Relaxed point defects in TlCuPS3 (P21/c)

Each is one defect in a periodic cell, named by the atoms that it adds and removes. Nearby atoms may have rearranged, and its site needn't be the most stable one. Unless it was free, the lattice is the bulk crystal's, which may come from another functional.

One S vacancy (Cu8P8S23Tl8, charge -1, atomic moments summing to 0.5 μB), loosely relaxed in r2SCAN:
47
Lattice="-7.2814 0 8.4773 7.8951 0 8.3467 -7.5883 8.644 0.0653" pbc="T T T"
Tl -3.149 4.705 1.775
Tl -0.46 0.161 2.24
Cu -5.034 7.169 2.232
P -7.48 5.225 3.675
S -5.722 6.22 4.081
S 1.868 2.237 4.271
S -9.052 6.327 4.362
S -1.488 2.275 4.472
P 0.243 3.292 4.877
S -3.628 8.335 5.919
Tl -4.009 4.315 6.105
S -11.359 8.467 6.054
Cu -1.098 5.76 6.296
Tl -6.772 8.407 6.273
Cu -2.417 1.576 6.352
Cu -8.652 5.835 6.53
S 0.354 4.074 6.735
S -7.219 4.1 6.814
P -3.481 7.685 7.82
P -11.203 7.943 8.024
S -1.747 6.668 8.205
S 5.824 1.896 8.343
S -9.382 6.826 8.345
S -2.289 2.273 8.457
S -5.118 6.661 8.493
S 2.469 1.939 8.573
S -12.76 6.681 8.576
P 4.177 0.89 9.014
P -3.975 1.343 9.379
S -7.06 4.296 10.147
S 0.256 4.524 10.14
Tl -0.474 0.306 10.263
Cu 1.699 2.822 10.44
Tl -2.989 4.499 10.436
Cu -5.36 2.793 10.459
Cu -4.692 7.139 10.646
S 4.305 0.219 10.911
S -3.324 0.222 11.03
P -7.048 5.07 12.008
S -5.363 6.152 12.498
S 2.089 2.343 12.6
S -8.699 6.155 12.568
S -1.278 2.427 12.848
P 0.475 3.394 13.278
Tl -6.494 8.29 14.54
Cu -1.89 1.404 14.68
Tl -3.779 4.193 14.84

One S vacancy (Cu8P8S23Tl8, charge -3, atomic moments summing to 0.4 μB), loosely relaxed in r2SCAN:
47
Lattice="-7.2814 0 8.4773 7.8951 0 8.3467 -7.5883 8.644 0.0653" pbc="T T T"
Tl -0.227 0.419 2.137
Cu -5.119 7.258 2.245
Tl -2.868 4.33 2.369
P -7.554 5.311 3.654
S -5.863 6.372 4.104
S -5.727 2.491 4.215
S 1.86 2.198 4.329
S -1.477 2.284 4.38
S -2.362 6.096 4.458
P 0.234 3.461 4.572
S -11.242 8.432 6.037
S -3.786 8.593 6.031
Cu -2.169 1.48 6.297
Tl -3.895 4.209 6.255
Cu -1.232 5.787 6.314
Tl 0.79 0.085 6.414
S 0.353 4.241 6.486
Cu -8.71 5.762 6.459
S -7.204 4.138 6.79
P -11.124 7.734 7.922
P -3.508 7.836 7.872
S -1.777 6.805 8.234
S 5.867 1.972 8.336
S -9.436 6.639 8.323
S -1.776 1.938 8.451
S 2.491 2.09 8.592
S -12.785 6.743 8.567
S -5.114 6.784 8.583
S -5.146 1.929 8.688
P -3.413 0.926 9.112
P 4.194 1.037 9.051
S 0.206 4.638 10.11
Cu 1.743 3.03 10.426
Tl -3.187 4.668 10.426
Cu -5.681 2.959 10.537
Cu -4.639 7.274 10.754
S 4.327 0.368 10.943
S -3.3 0.241 10.996
Tl -8.019 7.604 11.142
P -6.849 4.706 11.223
S -5.36 6.087 12.431
S -1.327 6.261 12.684
S -1.186 2.396 12.81
P 0.508 3.46 13.245
Tl -6.541 8.013 14.402
Tl -3.828 4.212 14.616
Cu -1.936 1.564 14.676

One interstitial Tl atom (Cu8P8S24Tl9, charge +1), relaxed in r2SCAN:
49
Lattice="-7.2814 0 8.4773 7.8951 0 8.3467 -7.5883 8.644 0.0653" pbc="T T T"
Tl -3.437 4.446 1.807
Tl -0.454 0.231 2.195
Cu -4.875 7.322 2.337
P -7.314 5.359 3.633
S -1.749 5.833 4.103
S -5.542 6.272 4.134
S -1.482 2.183 4.335
S -8.898 6.47 4.302
P 0.212 3.267 4.762
S -3.598 8.514 5.84
S -11.289 8.356 6.032
Tl -6.712 8.456 6.067
Cu -2.112 1.284 6.22
Tl -3.963 4.042 6.176
Cu -1.196 5.615 6.282
Cu -8.554 5.844 6.432
S 0.342 4.019 6.627
S -7.109 4.134 6.778
P -3.417 7.732 7.695
P -11.051 7.74 7.934
S -1.637 6.806 8.069
S -1.511 1.853 8.305
S -9.401 6.574 8.309
S -4.992 6.562 8.278
S 5.712 2.002 8.376
S 2.383 1.878 8.505
S -4.756 2.188 8.69
S -12.715 6.839 8.701
P 4.117 0.874 8.971
P -3.155 0.947 9.09
Tl -7.285 8.472 9.722
S -7.369 4.355 10.038
S 0.425 4.712 10.074
Tl -2.679 4.705 10.325
Cu 1.752 2.915 10.36
Cu -5.806 2.81 10.487
Cu -4.733 7.012 10.479
S 4.241 0.121 10.838
S -3.057 0.31 10.993
P -7.261 5.036 11.917
S -5.633 6.235 12.339
S 1.965 2.319 12.519
S -5.377 2.319 12.613
S -1.425 2.834 12.864
Tl -7.967 8.552 12.872
P 0.476 3.527 13.231
Tl -3.912 4.566 14.507
Cu -2.033 1.711 14.679
Tl 1.311 0.475 15.487

One interstitial Tl atom (Cu8P8S24Tl9, charge +3), relaxed in r2SCAN:
49
Lattice="-7.2814 0 8.4773 7.8951 0 8.3467 -7.5883 8.644 0.0653" pbc="T T T"
Tl -7.527 8.626 0.601
Tl -3.102 4.609 2.059
Cu -4.969 7.109 2.222
Tl -0.702 0.118 3.447
P -7.464 5.202 3.613
S 1.697 2.232 4.093
S -5.82 6.334 4.088
S -1.669 2.603 4.457
P 0.212 3.425 4.831
S -3.651 8.301 5.913
S -11.179 8.408 5.965
Tl -4.195 4.387 6.19
Cu -2.265 1.55 6.278
Cu -0.973 5.757 6.412
Cu -8.686 5.74 6.481
S 0.449 4.042 6.729
S -7.257 4.036 6.767
Tl -6.705 8.601 6.752
P -3.459 7.698 7.818
P -11.051 7.733 7.859
S 5.855 1.938 8.224
S -1.734 6.644 8.268
S -9.338 6.716 8.333
S -1.832 1.993 8.427
S 2.536 1.996 8.508
S -12.665 6.641 8.535
S -5.064 6.659 8.541
S -5.137 1.977 8.574
P 4.221 0.928 8.969
P -3.429 0.904 9.083
S 0.296 4.531 10.068
S -7.249 4.628 10.147
Cu 1.744 2.817 10.386
Cu -5.845 2.889 10.444
Tl -2.919 4.388 10.447
Tl -0.198 0.182 10.513
Cu -4.626 7.218 10.661
S 4.316 0.332 10.9
S -3.317 0.241 10.974
P -7.07 5.269 12.044
S 2.123 2.359 12.55
S -5.275 6.19 12.495
S -1.248 2.352 12.741
S -1.27 6.137 12.686
S -8.653 6.352 12.748
P 0.471 3.362 13.217
Tl -6.392 8.43 14.144
Cu -1.902 1.358 14.587
Tl -3.671 4.115 14.738

One interstitial Tl atom (Cu8P8S24Tl9, charge -1), loosely relaxed in r2SCAN:
49
Lattice="-7.2814 0 8.4773 7.8951 0 8.3467 -7.5883 8.644 0.0653" pbc="T T T"
Tl -0.356 0.223 2.195
Cu -5.121 7.27 2.241
Tl -3.585 4.193 2.922
P -7.418 5.255 3.671
S 1.791 2.288 4.149
S -5.648 6.219 4.086
S -1.6 6.2 4.404
S -8.905 6.458 4.373
S -1.474 2.276 4.493
P 0.229 3.36 4.9
S -11.291 8.44 6.007
S -3.628 8.394 5.961
Cu -2.147 1.369 6.352
Tl -3.706 4.118 6.352
Tl -6.819 8.404 6.38
Cu -1.068 5.665 6.529
Cu -8.668 5.791 6.522
S 0.43 4.033 6.783
S -7.219 4.09 6.816
P -3.452 7.705 7.838
P -11.155 7.779 7.896
S -1.648 6.847 8.295
S -9.45 6.735 8.36
S -1.704 1.827 8.49
S 5.716 1.909 8.453
S -5.057 6.598 8.467
S -12.876 6.893 8.567
S 2.267 1.637 8.665
S -5.104 2.004 8.664
P 4.1 0.83 9.103
P -3.421 0.925 9.14
Tl -3.058 4.459 9.773
S 0.269 4.565 10.137
S -7.419 4.539 10.245
Cu 1.67 2.843 10.42
Cu -5.896 2.911 10.504
Tl -0.099 0.058 10.637
Cu -4.772 7.124 10.63
S 4.297 0.147 10.979
S -3.315 0.254 11.029
P -7.255 5.221 12.127
S -5.641 6.439 12.515
S 2.048 2.261 12.581
S -1.206 2.331 12.856
Tl -3.367 4.463 13.078
P 0.501 3.394 13.283
Cu -1.873 1.446 14.749
Tl -6.714 8.568 14.787
Tl -3.502 4.255 16.402

One interstitial Tl atom (Cu8P8S24Tl9, charge -3), loosely relaxed in r2SCAN:
49
Lattice="-7.2814 0 8.4773 7.8951 0 8.3467 -7.5883 8.644 0.0653" pbc="T T T"
S -6.359 7.05 0.285
Tl -0.316 0.164 1.94
Cu -5.251 7.222 2.19
Tl -3.631 4.206 3.131
P -7.498 5.197 3.692
S -5.723 6.15 4.067
S 1.83 2.369 4.197
S -1.564 6.237 4.305
S -1.444 2.328 4.515
S -8.926 6.415 4.466
P 0.231 3.418 4.907
S -3.727 8.374 5.887
S -11.164 8.462 6.014
Tl -7.015 8.566 6.316
Cu -2.177 1.506 6.38
Cu -1.112 5.783 6.457
Tl -3.757 4.121 6.605
Cu -8.462 5.72 6.589
S -7.17 3.922 6.809
S 0.392 4.154 6.771
P -10.934 7.48 7.838
P -3.599 7.722 7.781
Tl 3.555 4.742 8.25
S 5.598 1.98 8.349
S -1.821 6.837 8.253
S -8.859 7.092 8.252
S -5.253 6.692 8.419
S 2.193 1.76 8.53
S -1.832 1.9 8.548
S -5.12 1.884 8.672
P 3.996 0.901 8.994
P -3.449 0.716 9.078
Tl -3.208 4.438 10.005
S -7.376 4.476 10.222
S 0.04 4.482 10.192
Cu 1.564 2.866 10.325
Cu -5.876 2.824 10.514
Tl -0.106 0.091 10.57
Cu -4.902 7.241 10.563
S 4.179 0.242 10.884
S -3.329 0.1 10.992
P -7.22 5.224 12.079
S 2.015 2.235 12.455
S -5.586 6.407 12.462
S -1.258 2.31 12.846
P 0.481 3.312 13.252
Tl -3.37 4.518 13.388
Cu -1.972 1.4 14.693
Tl -6.425 8.583 14.888

One interstitial Tl atom (Cu8P8S24Tl9, charge -2, atomic moments summing to 0.4 μB), loosely relaxed in r2SCAN:
49
Lattice="-7.2814 0 8.4773 7.8951 0 8.3467 -7.5883 8.644 0.0653" pbc="T T T"
S -6.454 7.122 0.369
Tl -0.362 0.27 1.999
Cu -5.258 7.272 2.23
Tl -3.433 4.088 2.898
P -7.421 5.164 3.667
S -5.607 6.039 4.039
S -1.584 6.202 4.284
S -8.873 6.402 4.371
S -1.414 2.328 4.503
P 0.261 3.43 4.882
S -3.703 8.322 5.877
S -11.163 8.473 5.986
Tl -6.925 8.601 6.279
Cu -2.209 1.55 6.357
Cu -1.105 5.758 6.427
Cu -8.417 5.835 6.525
Tl -3.995 4.047 6.64
S -7.23 3.97 6.831
S 0.42 4.152 6.751
P -10.907 7.541 7.818
P -3.6 7.662 7.772
S -8.862 7.14 8.226
S 5.582 1.961 8.316
Tl 3.22 4.927 8.344
S -1.863 6.708 8.254
S -5.259 6.644 8.415
S -1.857 1.973 8.519
S 2.201 1.721 8.557
S -5.145 1.919 8.64
P -3.459 0.772 9.049
P 4.008 0.852 8.977
S 0.105 4.395 10.184
S -7.416 4.488 10.202
Tl -3.082 4.469 10.238
Cu 1.572 2.729 10.414
Cu -5.876 2.874 10.478
Cu -4.865 7.204 10.545
Tl -0.171 0.103 10.591
S 4.22 0.202 10.87
S -3.341 0.157 10.967
P -7.22 5.222 12.059
S -5.56 6.371 12.438
S 2.066 2.247 12.562
S -5.397 2.429 12.631
S -1.266 2.348 12.839
P 0.485 3.322 13.278
Tl -3.373 4.546 13.674
Cu -1.975 1.373 14.663
Tl -6.489 8.498 14.855

One interstitial Cu atom (Cu9P8S24Tl8, charge +1), relaxed in r2SCAN:
49
Lattice="-7.2814 0 8.4773 7.8951 0 8.3467 -7.5883 8.644 0.0653" pbc="T T T"
Cu -1.373 2.873 2.027
Tl -3.571 4.783 2.086
Cu -5.103 7.299 2.248
Tl -7.982 8.491 2.158
P -7.426 5.251 3.689
S -5.712 6.312 4.127
S -1.535 6.266 4.25
S -5.71 2.381 4.276
S -1.553 2.37 4.254
S -9.074 6.264 4.337
P 0.201 3.372 4.774
S -11.296 8.294 5.948
S -3.594 8.451 5.976
Cu -2.288 1.37 6.107
Cu -1.111 5.72 6.395
Tl -6.806 8.456 6.381
Tl -4.026 4.127 6.453
Cu -8.673 5.77 6.491
S 0.291 3.982 6.687
S -7.19 4.116 6.831
P -3.466 7.71 7.843
P -11.135 7.699 7.866
S -1.819 1.926 8.251
S -9.427 6.669 8.344
S -1.741 6.683 8.272
S 5.79 1.922 8.467
S -5.172 1.961 8.546
S -5.102 6.652 8.467
S 2.43 1.888 8.628
S -12.788 6.716 8.573
P -3.451 0.936 8.989
P 4.127 0.853 9.103
S -7.278 4.605 10.125
S 0.341 4.572 10.136
Cu -5.853 2.862 10.429
Cu 1.779 2.881 10.474
Tl -2.819 4.491 10.477
Tl -0.184 0.221 10.583
Cu -4.741 7.12 10.626
S -3.291 0.327 10.907
S 4.29 0.154 10.97
P -7.177 5.259 12.073
S -5.449 6.243 12.506
S -5.463 2.342 12.582
S -1.179 2.421 12.864
P 0.561 3.421 13.293
Cu -1.82 1.478 14.736
Tl -6.507 8.514 14.684
Tl -3.819 4.077 14.793

One interstitial Cu atom (Cu9P8S24Tl8, charge +3), loosely relaxed in r2SCAN:
49
Lattice="-7.2814 0 8.4773 7.8951 0 8.3467 -7.5883 8.644 0.0653" pbc="T T T"
Cu -3.791 4.315 0.035
Cu -4.957 6.953 2.244
Tl -0.38 0.098 2.306
Tl -3.245 4.24 2.923
P -7.485 5.251 3.691
S 1.769 2.331 4.168
S -5.747 6.235 4.163
S -9.085 6.292 4.407
S -1.532 2.273 4.47
P 0.157 3.391 4.867
S -3.662 8.529 5.88
S -11.238 8.147 6.034
Tl -6.806 8.443 6.249
Cu -2.223 1.228 6.289
Cu -1.083 5.847 6.443
Cu -8.643 5.635 6.511
Tl -4.096 3.929 6.668
S 0.316 4.113 6.736
S -7.179 3.958 6.77
P -3.506 7.899 7.776
P -11.121 7.486 7.918
S 5.646 2.385 8.238
S -1.73 6.965 8.237
S -1.87 1.774 8.438
S -9.562 6.147 8.404
S 2.591 2.477 8.491
S -5.106 6.841 8.461
S -12.623 6.234 8.648
S -5.248 1.648 8.661
P 4.147 1.131 8.972
P -3.47 0.712 9.119
S 0.197 4.655 10.12
S -7.289 4.495 10.16
Tl -2.889 4.677 10.235
Cu 1.663 2.98 10.382
Cu -5.887 2.762 10.46
Tl -0.167 0.164 10.644
Cu -4.753 7.391 10.611
S 4.263 0.471 10.856
S -3.311 0.078 11.013
P -7.133 5.221 12.027
S -5.443 6.338 12.424
S 2.105 2.321 12.484
S -1.23 2.379 12.724
S -8.743 6.278 12.732
P 0.506 3.364 13.199
Tl -3.73 4.369 13.97
Cu -2.009 1.649 14.644
Tl -6.597 8.509 14.583

One interstitial Cu atom (Cu9P8S24Tl8, charge -1), relaxed in r2SCAN:
49
Lattice="-7.2814 0 8.4773 7.8951 0 8.3467 -7.5883 8.644 0.0653" pbc="T T T"
Tl -3.305 4.302 2.05
Cu -5.05 7.332 2.227
Tl -0.015 0.216 2.323
P -7.357 5.421 3.719
S -1.757 6.144 4.094
S -5.57 6.329 4.12
S -5.602 2.535 4.184
S -1.56 2.321 4.26
S -8.953 6.435 4.452
P 0.121 3.427 4.697
S -11.263 8.334 5.946
S -3.598 8.643 5.94
Cu -2.265 1.431 6.144
Cu -1.328 5.663 6.228
Tl -3.961 4.185 6.516
Tl -6.966 8.51 6.537
S 0.227 4.082 6.591
Cu -8.561 5.834 6.572
S -7.089 4.165 6.774
Tl 3.157 3.164 7.083
P -3.388 7.866 7.8
P -11.137 7.74 7.862
S -1.733 6.682 8.108
S 6.488 1.517 8.301
S -1.88 2 8.288
S -9.438 6.702 8.383
S -5.019 6.744 8.353
S -5.245 1.982 8.505
S -12.771 6.745 8.576
S 1.508 1.495 8.798
P -3.507 1.008 8.974
P 4.579 1.046 9.009
S -7.432 4.589 10.025
S 0.249 4.915 10.133
Cu -5.937 2.951 10.35
Cu 1.357 3.066 10.307
Cu -4.734 7.16 10.548
Tl -2.812 4.822 10.561
Cu 2.632 1.081 10.726
Tl -7.948 8.635 10.677
S -3.396 0.455 10.911
S -3.011 8.62 10.936
P -7.309 5.254 11.919
S -5.65 6.355 12.375
S -5.494 2.472 12.508
S -1.089 2.495 12.79
P 0.617 3.519 13.217
Cu -1.6 1.461 14.666
Tl -6.623 8.344 14.807

One interstitial Cu atom (Cu9P8S24Tl8, charge -3), loosely relaxed in r2SCAN:
49
Lattice="-7.2814 0 8.4773 7.8951 0 8.3467 -7.5883 8.644 0.0653" pbc="T T T"
S -6.361 7.102 0.647
Tl -3.157 5.085 1.899
Tl -0.311 0.202 2.366
Cu -5.163 7.294 2.562
P -7.345 5.42 3.653
S -5.665 2.437 4.212
S -1.548 2.575 4.295
S -9.133 6.174 4.401
S -5.713 6.415 4.538
P 0.247 3.451 4.751
S -11.223 8.338 5.831
S -3.556 8.424 5.906
Cu -2.299 1.445 5.994
Cu -1.037 5.748 6.34
Tl -6.91 8.605 6.396
Tl -4.114 4.008 6.516
Cu -8.627 5.688 6.528
S 0.462 4.085 6.646
S -7.189 4.002 6.761
P -11.104 7.332 7.639
P -3.498 7.706 7.784
S -2.045 1.767 8.157
S -1.897 6.505 8.208
S -9.086 6.923 8.25
S 6.074 1.77 8.353
S -5.227 6.843 8.449
S -5.3 1.763 8.521
S 2.762 2.068 8.535
P -3.586 0.614 8.817
P 4.355 0.885 8.989
S -0.209 3.351 9.73
Cu 0.787 5.257 9.717
S -7.217 4.592 10.093
Tl -0.152 0.41 10.42
Cu 1.792 2.71 10.4
Cu -5.848 2.809 10.37
Tl -2.722 4.261 10.529
Cu -4.699 7.222 10.59
S -3.244 0.175 10.779
S 4.378 0.213 10.881
P -7.041 5.275 11.981
S -5.436 2.366 12.549
S -5.32 6.26 12.458
S -8.655 6.334 12.667
S -1.177 2.371 12.843
P 0.563 3.466 13.152
Cu -1.717 1.382 14.694
Tl -3.563 4.314 14.709
Tl -6.502 8.383 14.915

One interstitial Cu atom (Cu9P8S24Tl8, charge +2, atomic moments summing to 0.8 μB), relaxed in r2SCAN:
49
Lattice="-7.2814 0 8.4773 7.8951 0 8.3467 -7.5883 8.644 0.0653" pbc="T T T"
Tl -0.406 0.133 2.241
Cu -4.998 7.011 2.243
Tl -3.249 4.265 2.886
P -7.482 5.245 3.679
S -5.739 6.224 4.149
S 1.784 2.331 4.166
S -9.077 6.3 4.392
S -1.526 2.284 4.457
P 0.172 3.39 4.868
S -3.676 8.518 5.886
S -11.244 8.175 6.033
Tl -6.799 8.442 6.234
Cu -2.211 1.243 6.274
Cu -1.078 5.832 6.439
Cu -8.637 5.657 6.498
Tl -4.096 3.922 6.648
S 0.326 4.108 6.737
S -7.178 3.977 6.773
P -3.518 7.889 7.783
P -11.143 7.497 7.92
S -1.759 6.917 8.237
S 5.723 2.283 8.253
S -1.846 1.773 8.424
Cu 4.102 4.315 8.382
S -9.567 6.191 8.392
S 2.594 2.431 8.503
S -5.126 6.842 8.475
S -12.699 6.334 8.633
S -5.216 1.697 8.659
P 4.168 1.121 8.972
P -3.457 0.726 9.11
S 0.197 4.637 10.116
S -7.295 4.499 10.161
Tl -2.886 4.684 10.244
Cu 1.653 2.955 10.392
Cu -5.884 2.776 10.464
Cu -4.756 7.361 10.632
Tl -0.171 0.163 10.66
S 4.266 0.442 10.859
S -3.3 0.095 11.006
P -7.145 5.217 12.031
S -5.447 6.322 12.446
S 2.097 2.313 12.498
S -1.24 2.391 12.734
S -8.757 6.273 12.735
P 0.502 3.37 13.209
Tl -3.726 4.343 14.009
Cu -1.986 1.612 14.64
Tl -6.574 8.478 14.649

One interstitial Cu atom (Cu9P8S24Tl8, charge -2, atomic moments summing to 0.7 μB), loosely relaxed in r2SCAN:
49
Lattice="-7.2814 0 8.4773 7.8951 0 8.3467 -7.5883 8.644 0.0653" pbc="T T T"
S -6.397 7.118 0.671
Tl -3.107 5.04 1.898
Tl -0.323 0.278 2.363
Cu -5.161 7.286 2.545
P -7.359 5.363 3.709
S -1.541 2.6 4.293
S -9.106 6.207 4.371
S -5.705 6.349 4.487
P 0.256 3.461 4.747
S -11.174 8.387 5.828
S -3.572 8.394 5.886
Cu -2.237 1.489 6.024
Cu -1.041 5.75 6.333
Tl -6.879 8.628 6.421
Tl -4.076 4.008 6.484
Cu -8.596 5.676 6.498
S 0.443 4.077 6.652
S -7.178 3.977 6.762
P -11.088 7.38 7.631
P -3.513 7.692 7.773
S -1.961 1.774 8.196
S -1.917 6.485 8.2
S -9.098 6.892 8.225
S 6.044 1.781 8.325
S -5.235 6.823 8.45
S -5.239 1.783 8.529
S 2.716 2.036 8.507
P -3.534 0.637 8.847
P 4.336 0.879 8.967
S -0.236 3.45 9.794
Cu 0.723 5.332 9.84
S -7.196 4.601 10.096
Cu 1.711 2.605 10.384
Cu -5.79 2.848 10.372
Tl -0.163 0.281 10.454
Tl -2.872 4.319 10.502
Cu -4.694 7.226 10.586
S -3.231 0.158 10.803
S 4.379 0.223 10.864
P -7.022 5.286 11.984
S 2.205 2.385 12.535
S -5.298 6.27 12.462
S -5.419 2.379 12.558
S -8.635 6.349 12.661
S -1.189 2.357 12.825
P 0.555 3.405 13.173
Cu -1.726 1.349 14.669
Tl -3.651 4.335 14.695
Tl -6.493 8.413 14.889

One interstitial P atom (Cu8P9S24Tl8, charge +1), loosely relaxed in r2SCAN:
49
Lattice="-7.2814 0 8.4773 7.8951 0 8.3467 -7.5883 8.644 0.0653" pbc="T T T"
P -5.277 5.471 0.984
Tl -0.35 0.143 2.019
Tl -2.96 3.921 2.419
Cu -4.685 6.918 2.544
P -7.4 5.388 3.779
S -9.129 6.335 4.204
S -1.536 6.162 4.285
S -1.366 2.234 4.383
S -5.751 6.349 4.415
P 0.305 3.36 4.822
S -3.63 8.319 5.898
S -11.32 8.584 5.85
Cu -2.183 1.482 6.255
Cu -1.107 5.623 6.424
Cu -8.863 5.717 6.353
Tl -6.801 8.566 6.409
Tl -4.148 4.06 6.481
S 0.372 3.972 6.736
S -7.388 4.048 6.775
P -11.247 7.821 7.683
P -3.478 7.643 7.796
S 5.737 1.913 8.234
S -9.731 6.563 8.194
S -1.764 6.624 8.262
S -1.834 1.919 8.414
S -5.124 6.635 8.477
S 2.364 1.78 8.557
S -5.192 1.986 8.631
P 4.149 0.847 8.956
P -3.504 0.905 9.028
S 0.729 4.772 10.038
S -7.313 4.574 10.166
Cu 1.828 2.802 10.442
Tl -0.24 0.096 10.452
Cu -5.832 2.915 10.501
Tl -3.201 4.575 10.581
Cu -4.751 7.215 10.627
S -3.302 0.203 10.918
S 4.344 0.24 10.863
P -7.142 5.219 12.073
S -5.456 6.309 12.496
S -5.325 2.389 12.618
S 2.057 2.366 12.608
S -1.305 2.472 12.663
P 0.424 3.429 13.208
Tl -7.006 8.486 14.303
Cu -1.947 1.441 14.523
Tl -3.744 4.013 15.064
S -5.258 7.016 16.359

One interstitial P atom (Cu8P9S24Tl8, charge +3), loosely relaxed in r2SCAN:
49
Lattice="-7.2814 0 8.4773 7.8951 0 8.3467 -7.5883 8.644 0.0653" pbc="T T T"
Tl -3.757 4.649 1.989
Tl -0.613 0.021 2.163
Cu -5.161 7.398 2.291
P -7.342 5.309 3.758
S -5.632 6.346 4.177
S -1.708 2.341 4.322
S -5.715 2.364 4.296
S 1.683 2.236 4.4
S -9.017 6.301 4.363
P -0.01 3.281 4.899
S -3.572 8.492 5.857
S -11.402 8.234 5.953
Cu -2.314 1.251 6.128
Tl -3.952 4.166 6.327
Tl -6.975 8.446 6.332
Cu -8.671 5.749 6.516
Cu -1.116 5.782 6.46
S 0.222 4.033 6.745
S -7.198 4.09 6.864
P -3.495 7.786 7.723
P -11.182 7.643 7.866
S -1.739 1.834 8.24
S -5.223 6.755 8.216
S -1.839 6.729 8.292
S -9.477 6.634 8.356
S -5.127 1.974 8.516
S 5.665 1.99 8.483
S 2.291 1.878 8.585
S -12.837 6.736 8.648
P -3.412 0.914 8.902
P 4.029 0.893 9.021
S -7.532 4.644 10.186
S 0.455 4.649 10.17
P -5.376 4.598 10.348
Cu -4.841 6.969 10.396
Cu 1.777 2.872 10.491
Tl -0.109 0.314 10.624
Tl -2.32 4.287 10.586
Cu -5.098 2.33 10.766
S 4.096 0.066 10.874
S -3.435 0.501 10.91
P -7.443 5.179 12.177
S -5.375 5.761 12.21
S -8.804 6.444 12.839
S -1.167 2.432 12.864
P 0.58 3.434 13.314
Cu -1.851 1.534 14.761
Tl 0.984 0.106 14.972
Tl -3.72 3.966 14.985

One interstitial P atom (Cu8P9S24Tl8, charge +5), loosely relaxed in r2SCAN:
49
Lattice="-7.2814 0 8.4773 7.8951 0 8.3467 -7.5883 8.644 0.0653" pbc="T T T"
Tl -3.714 4.598 1.979
Tl -7.835 8.597 2.335
Cu -5.072 7.344 2.353
P -7.302 5.262 3.727
S -5.575 6.232 4.204
S -1.63 2.257 4.274
S -8.952 6.281 4.348
S -1.831 6.312 4.286
S -5.69 2.233 4.437
P 0.07 3.293 4.673
S -11.305 8.2 6.027
S -3.579 8.571 6.054
Cu -2.253 1.272 6.164
Tl -3.638 4.01 6.293
Cu -1.007 5.686 6.298
Tl -6.789 8.515 6.393
Cu -8.669 5.952 6.514
S 0.365 3.911 6.584
S -7.068 4.388 6.829
P -3.377 7.617 7.794
P -11.155 7.65 7.959
S -1.622 6.699 8.222
S -1.789 1.877 8.293
S -5.108 1.953 8.403
S 6.04 2.093 8.378
S -5.007 6.471 8.356
S -9.424 6.668 8.448
P -7.653 3.372 8.541
S -12.794 6.698 8.699
S 2.458 1.816 8.805
P -3.416 0.908 9.04
P 3.671 0.37 9.388
S -7.323 4.849 9.971
Cu -6.054 2.982 10.097
S 0.435 4.53 10.192
Tl -2.643 4.422 10.354
Cu -4.818 7.154 10.485
Tl -0.351 0.13 10.567
Cu 1.716 2.756 10.664
S -3.366 0.447 10.992
S -3.289 8.634 11.275
S -5.558 2.494 12.262
P -7.448 5.339 12.296
S -5.705 6.368 12.389
S -1.214 2.45 12.917
P 0.568 3.311 13.199
Tl -3.844 4.52 14.357
Cu -1.683 1.444 14.809
Tl -6.493 8.464 14.808

One interstitial P atom (Cu8P9S24Tl8, charge -1), loosely relaxed in r2SCAN:
49
Lattice="-7.2814 0 8.4773 7.8951 0 8.3467 -7.5883 8.644 0.0653" pbc="T T T"
Cu -4.692 6.896 1.982
Tl -0.268 0.234 2.092
Tl -3.276 4.011 2.539
P -7.377 5.221 3.603
S -5.549 6.095 3.909
S -8.898 6.39 4.302
S -1.634 6.147 4.376
S -1.419 2.216 4.517
P 0.236 3.377 4.92
S -3.546 8.337 5.946
S -11.432 8.451 6
Tl -6.633 8.501 6.028
Cu -2.335 1.401 6.321
Cu -8.349 6.025 6.449
Tl -4.132 4.032 6.516
Cu -1.116 5.652 6.507
S 0.409 4.044 6.807
S -7.251 4.089 6.791
P -3.482 7.674 7.852
P -11.586 7.792 7.914
S -1.773 6.656 8.341
S -8.545 7.189 8.322
S 5.806 1.897 8.371
S -2.001 2.073 8.43
S -5.154 6.688 8.458
S -13.386 7.087 8.543
S 2.46 1.927 8.552
S -5.305 2.094 8.678
P -10.389 6.234 8.671
P 4.156 0.877 9.028
P -3.616 1.005 9.094
S 0.211 4.464 10.105
S -7.498 4.512 10.253
Cu 1.626 2.731 10.429
Tl -0.259 0.319 10.516
Cu -5.967 2.93 10.567
Tl -2.915 4.561 10.576
Cu -4.835 7.194 10.624
S 4.266 0.209 10.921
S -3.411 0.316 10.967
P -7.266 5.199 12.124
S -5.578 6.311 12.49
S 2.018 2.271 12.606
S -5.386 2.451 12.657
S -1.335 2.514 12.835
P 0.462 3.413 13.255
Tl -6.91 8.408 14.502
Cu -1.844 1.423 14.683
Tl -3.536 4.149 14.894

One interstitial P atom (Cu8P9S24Tl8, charge -3), loosely relaxed in r2SCAN:
49
Lattice="-7.2814 0 8.4773 7.8951 0 8.3467 -7.5883 8.644 0.0653" pbc="T T T"
Tl -0.592 0.992 1.856
Tl -3.558 4.359 2.052
Cu -5.177 7.428 2.614
P -7.301 7.52 3.198
P -7.444 5.402 3.646
S -5.11 5.576 4.045
S 1.774 2.429 4.19
S -1.603 2.572 4.465
P 0.18 3.514 4.854
S -3.841 8.305 5.823
Tl -7.257 8.447 5.839
S -11.111 8.399 6.028
Cu -2.047 1.426 6.296
Tl -3.983 4.205 6.374
Cu -1.092 5.907 6.365
Cu -8.676 5.511 6.642
S 0.343 4.215 6.731
S -7.174 3.856 6.796
P -3.623 7.717 7.731
P -10.996 7.653 7.91
S 5.488 2.049 8.039
S -1.835 6.831 8.212
S -9.274 6.665 8.407
S -1.679 1.89 8.463
S 2.181 1.875 8.489
S -12.612 6.644 8.523
S -5.175 6.633 8.479
S -5.035 1.912 8.621
P 3.954 0.953 8.849
P -3.333 0.874 9.096
S 0.241 4.474 10.139
S -7.249 4.619 10.162
Cu 1.578 2.74 10.436
Tl -0.044 0.081 10.511
Cu -5.833 2.872 10.465
Tl -2.762 4.436 10.536
Cu -4.716 7.213 10.607
S 4.258 0.34 10.748
S -3.172 0.223 10.984
P -7.117 5.318 12.037
S 2.127 2.212 12.543
S -5.356 6.279 12.491
S -1.145 2.238 12.678
S -8.735 6.368 12.679
S -1.562 5.716 12.921
P 0.544 3.364 13.167
Cu -2.07 1.339 14.42
Tl -6.345 8.518 14.749
Tl -3.713 4.123 14.769
